Relaxed structures: P4/nmm ZrSiS(001) on P212121 BaGeO3(001)

8 cells of ZrSiS(001) on 4 of BaGeO3(001), with [010] along [110]; the film is strained by +4.4% and −0.1% in the plane and −1.2% along its normal. The learned potential PET-MAD placed the film on the substrate, for up to three pairs of terminations. DFT then relaxed up to 6 Å on each side of the interface, with the rest of the substrate held and the rest of the film rigid, and the same atoms of each slab alone.

The interface (24 Ba, 24 Ge, 72 O, 32 S, 32 Si and 32 Zr atoms), relaxed in r2SCAN+rVV10:
216
Lattice="4.5937 5.7 0 -9.1875 11.4001 0 0 0 48" pbc="T T F"
O -3.515 5.239 7.35
O 1.078 5.239 7.35
O -8.109 10.939 7.35
O -3.515 10.939 7.35
Ba -1.291 6.708 7.753
Ba 3.303 6.708 7.753
Ba -5.884 12.408 7.753
Ba -1.291 12.408 7.753
O 1.075 2.298 8.281
O -3.519 7.998 8.281
O 1.075 7.998 8.281
O -3.519 13.698 8.281
Ge 0.784 3.985 8.464
Ge -3.809 9.685 8.464
Ge 0.784 9.685 8.464
Ge -3.809 15.385 8.464
O -1.013 4.011 8.803
O -5.606 9.711 8.803
O -1.013 9.711 8.803
O -5.606 15.411 8.803
O -3.312 4.425 10.165
O 1.281 4.425 10.165
O -7.906 10.125 10.165
O -3.312 10.125 10.165
Ge -1.535 4.561 10.432
Ge 3.059 4.561 10.432
Ge -6.128 10.261 10.432
Ge -1.535 10.261 10.432
O -1.24 6.267 10.517
O 3.354 6.267 10.517
O -5.834 11.967 10.517
O -1.24 11.968 10.517
Ba 0.997 1.797 11.237
Ba -3.597 7.497 11.237
Ba 0.997 7.497 11.237
Ba -3.597 13.197 11.237
O -1.189 3.496 11.737
O -5.782 9.196 11.737
O -1.189 9.196 11.737
O -5.782 14.896 11.737
O -3.424 6.344 13.611
O 1.17 6.344 13.611
O -8.018 12.044 13.611
O -3.424 12.044 13.611
Ba -1.04 4.665 14.087
Ba 3.554 4.665 14.087
Ba -5.634 10.365 14.087
Ba -1.04 10.365 14.087
O 1.196 3.449 14.742
O -3.398 9.149 14.742
O 1.196 9.149 14.742
O -3.398 14.849 14.742
Ge -3.106 7.454 14.891
Ge 1.488 7.454 14.891
Ge -7.7 13.154 14.891
Ge -3.106 13.154 14.891
O -1.322 1.648 15.208
O -5.915 7.348 15.208
O -1.322 7.348 15.208
O -5.915 13.048 15.208
O -3.618 6.902 16.533
O 0.975 6.902 16.533
O -8.212 12.602 16.533
O -3.618 12.602 16.533
Ge -0.809 1.097 16.85
Ge -5.403 6.797 16.85
Ge -0.809 6.797 16.85
Ge -5.403 12.497 16.85
O -1.101 5.101 16.999
O 3.493 5.101 16.999
O -5.695 10.802 16.999
O -1.101 10.802 16.999
Ba 1.257 3.885 17.653
Ba -3.337 9.585 17.653
Ba 1.257 9.585 17.653
Ba -3.337 15.285 17.653
O -1.127 2.206 18.13
O -5.721 7.906 18.13
O -1.127 7.906 18.13
O -5.721 13.606 18.13
O -3.388 10.771 19.942
O -8.325 10.723 19.967
O -3.442 4.952 20.114
O 1.058 4.915 20.212
Ba -1.276 6.636 20.464
Ba 3.307 6.701 20.489
Ba -1.264 12.358 20.455
Ba -5.839 12.454 20.477
O -3.543 7.955 21.012
O -3.454 13.673 21.109
O 1.055 7.852 21.169
Ge -3.819 9.652 21.178
O 1.15 2.13 21.263
Ge -3.854 15.344 21.296
Ge 0.766 9.54 21.369
O -5.594 9.886 21.383
Ge 0.833 3.81 21.513
O -1.006 9.583 21.659
O -5.56 15.227 21.903
O -0.917 3.677 21.962
O -3.357 10.157 22.838
O -7.837 10.338 22.822
O -3.302 4.3 23.042
Ge -6.039 10.286 23.114
O 1.396 4.277 23.186
O -1.225 6.152 23.163
O 3.276 6.354 23.157
Ge -1.596 10.141 23.292
O -1.214 11.816 23.304
O -5.744 11.976 23.333
Ge -1.539 4.481 23.448
Ge 3.155 4.652 23.445
Ba -3.601 7.389 23.793
Ba -3.449 13.169 23.845
Ba 0.962 1.562 23.934
Ba 0.882 7.375 23.924
O -5.782 8.897 24.05
O -1.438 8.916 24.483
O -1.28 3.603 24.916
O -5.359 15.476 24.929
S 1.293 4.006 26.539
S -1.575 6.262 26.517
S 3.578 6.847 26.544
S -7.249 10.479 26.528
S 0.724 9.048 26.618
S -2.162 11.256 26.553
S -4.993 13.17 26.62
S -4.394 8.306 26.672
Zr -1.276 3.697 27.245
Zr -5.309 15.741 27.226
Zr -1.821 8.718 27.429
Zr -4.134 5.83 27.543
Zr 1.027 6.515 27.544
Zr -4.71 10.789 27.538
Zr -7.582 12.923 27.559
Zr -2.397 13.676 27.553
Si 0.142 2.621 29.619
Si -2.671 4.74 29.617
Si -0.127 5.095 29.613
Si 2.484 5.444 29.614
Si -2.968 7.251 29.645
Si -0.408 7.606 29.641
Si 2.192 7.961 29.618
Si -0.688 10.097 29.643
Si -8.749 11.508 29.623
Si -6.428 14.375 29.618
Si -3.881 14.741 29.618
Si -5.86 9.384 29.668
Si -3.254 9.738 29.653
Si -6.151 11.872 29.671
Si -3.559 12.237 29.664
Si -0.975 12.59 29.669
Zr 1.32 4.038 31.818
Zr -1.552 6.176 31.818
Zr 3.616 6.888 31.818
Zr -4.423 8.313 31.818
Zr 0.745 9.026 31.818
Zr -7.294 10.451 31.818
Zr -2.126 11.163 31.818
Zr -4.997 13.301 31.818
S -1.266 3.682 32.677
S -4.137 5.819 32.677
S 1.031 6.532 32.677
S -1.84 8.669 32.677
S -4.711 10.807 32.677
S -7.582 12.944 32.677
S -2.414 13.657 32.677
S -5.285 15.794 32.677
S 1.32 4.038 34.634
S -1.551 6.176 34.634
S 3.617 6.888 34.634
S -4.422 8.313 34.634
S 0.746 9.026 34.634
S -7.293 10.451 34.634
S -2.125 11.163 34.634
S -4.996 13.301 34.634
Zr -1.263 3.681 35.493
Zr -4.134 5.819 35.493
Zr 1.034 6.531 35.493
Zr -1.837 8.669 35.493
Zr -4.708 10.806 35.493
Zr -7.58 12.944 35.493
Zr -2.412 13.656 35.493
Zr -5.283 15.794 35.493
Si 0.174 2.613 37.642
Si -2.697 4.75 37.642
Si -0.118 5.107 37.634
Si 2.471 5.463 37.642
Si -2.989 7.245 37.634
Si -0.401 7.601 37.642
Si 2.179 7.957 37.634
Si -5.86 9.382 37.634
Si -3.272 9.738 37.642
Si -0.692 10.095 37.634
Si -8.731 11.52 37.634
Si -6.143 11.876 37.642
Si -3.563 12.232 37.634
Si -0.975 12.588 37.642
Si -6.434 14.37 37.634
Si -3.846 14.726 37.642
Zr 1.32 4.039 39.783
Zr -1.551 6.176 39.783
Zr 3.617 6.889 39.783
Zr -4.422 8.314 39.783
Zr 0.746 9.026 39.783
Zr -7.293 10.451 39.783
Zr -2.125 11.164 39.783
Zr -4.997 13.301 39.783
S -1.265 3.683 40.701
S -4.136 5.82 40.701
S 1.031 6.533 40.701
S -1.84 8.67 40.701
S -4.711 10.808 40.701
S -7.582 12.945 40.701
S -2.414 13.658 40.701
S -5.285 15.795 40.701

The strained slab of P4/nmm ZrSiS(001) alone (32 S, 32 Si and 32 Zr atoms), relaxed in r2SCAN+rVV10:
96
Lattice="4.5937 5.7 0 -9.1875 11.4001 0 0 0 28" pbc="T T F"
S 1.317 4.048 6.899
S -1.554 6.186 6.899
S 3.613 6.898 6.899
S -4.426 8.323 6.899
S 0.742 9.036 6.899
S -7.297 10.461 6.899
S -2.129 11.173 6.899
S -5 13.311 6.899
Zr -1.267 3.692 7.837
Zr -4.138 5.829 7.837
Zr 1.03 6.542 7.837
Zr -1.841 8.679 7.838
Zr -4.713 10.817 7.837
Zr -7.583 12.954 7.837
Zr -2.415 13.667 7.837
Zr -5.287 15.804 7.837
Si 0.168 2.623 9.99
Si -2.703 4.76 9.99
Si -0.118 5.117 9.991
Si 2.465 5.473 9.99
Si -2.989 7.254 9.991
Si -0.406 7.61 9.99
Si 2.179 7.967 9.991
Si -5.86 9.392 9.991
Si -3.277 9.748 9.99
Si -0.693 10.104 9.991
Si -8.732 11.529 9.991
Si -6.148 11.885 9.99
Si -3.564 12.242 9.991
Si -0.98 12.598 9.99
Si -6.435 14.379 9.991
Si -3.851 14.735 9.99
Zr 1.317 4.048 12.169
Zr -1.554 6.185 12.169
Zr 3.614 6.898 12.169
Zr -4.425 8.323 12.169
Zr 0.743 9.035 12.169
Zr -7.296 10.46 12.169
Zr -2.128 11.173 12.169
Zr -4.999 13.31 12.169
S -1.268 3.691 13.027
S -4.139 5.829 13.027
S 1.029 6.541 13.027
S -1.842 8.679 13.027
S -4.713 10.816 13.027
S -7.584 12.954 13.027
S -2.417 13.666 13.027
S -5.288 15.804 13.027
S 1.318 4.048 14.985
S -1.554 6.185 14.985
S 3.614 6.898 14.985
S -4.425 8.322 14.985
S 0.743 9.035 14.985
S -7.296 10.46 14.985
S -2.128 11.172 14.985
S -4.999 13.31 14.985
Zr -1.266 3.691 15.843
Zr -4.137 5.828 15.843
Zr 1.031 6.541 15.843
Zr -1.84 8.678 15.843
Zr -4.711 10.816 15.843
Zr -7.582 12.953 15.843
Zr -2.414 13.666 15.843
Zr -5.285 15.803 15.843
Si 0.171 2.622 17.992
Si -2.7 4.76 17.992
Si -0.12 5.117 17.984
Si 2.468 5.472 17.992
Si -2.992 7.254 17.984
Si -0.403 7.61 17.992
Si 2.176 7.967 17.984
Si -5.863 9.392 17.984
Si -3.274 9.747 17.992
Si -0.695 10.104 17.984
Si -8.734 11.529 17.984
Si -6.145 11.885 17.992
Si -3.566 12.242 17.984
Si -0.977 12.597 17.992
Si -6.437 14.379 17.984
Si -3.848 14.735 17.992
Zr 1.317 4.048 20.133
Zr -1.554 6.185 20.133
Zr 3.614 6.898 20.133
Zr -4.425 8.323 20.133
Zr 0.743 9.035 20.133
Zr -7.296 10.46 20.133
Zr -2.128 11.173 20.133
Zr -4.999 13.311 20.133
S -1.268 3.692 21.051
S -4.139 5.829 21.051
S 1.029 6.542 21.051
S -1.842 8.679 21.051
S -4.713 10.817 21.051
S -7.584 12.954 21.051
S -2.416 13.667 21.051
S -5.287 15.804 21.051
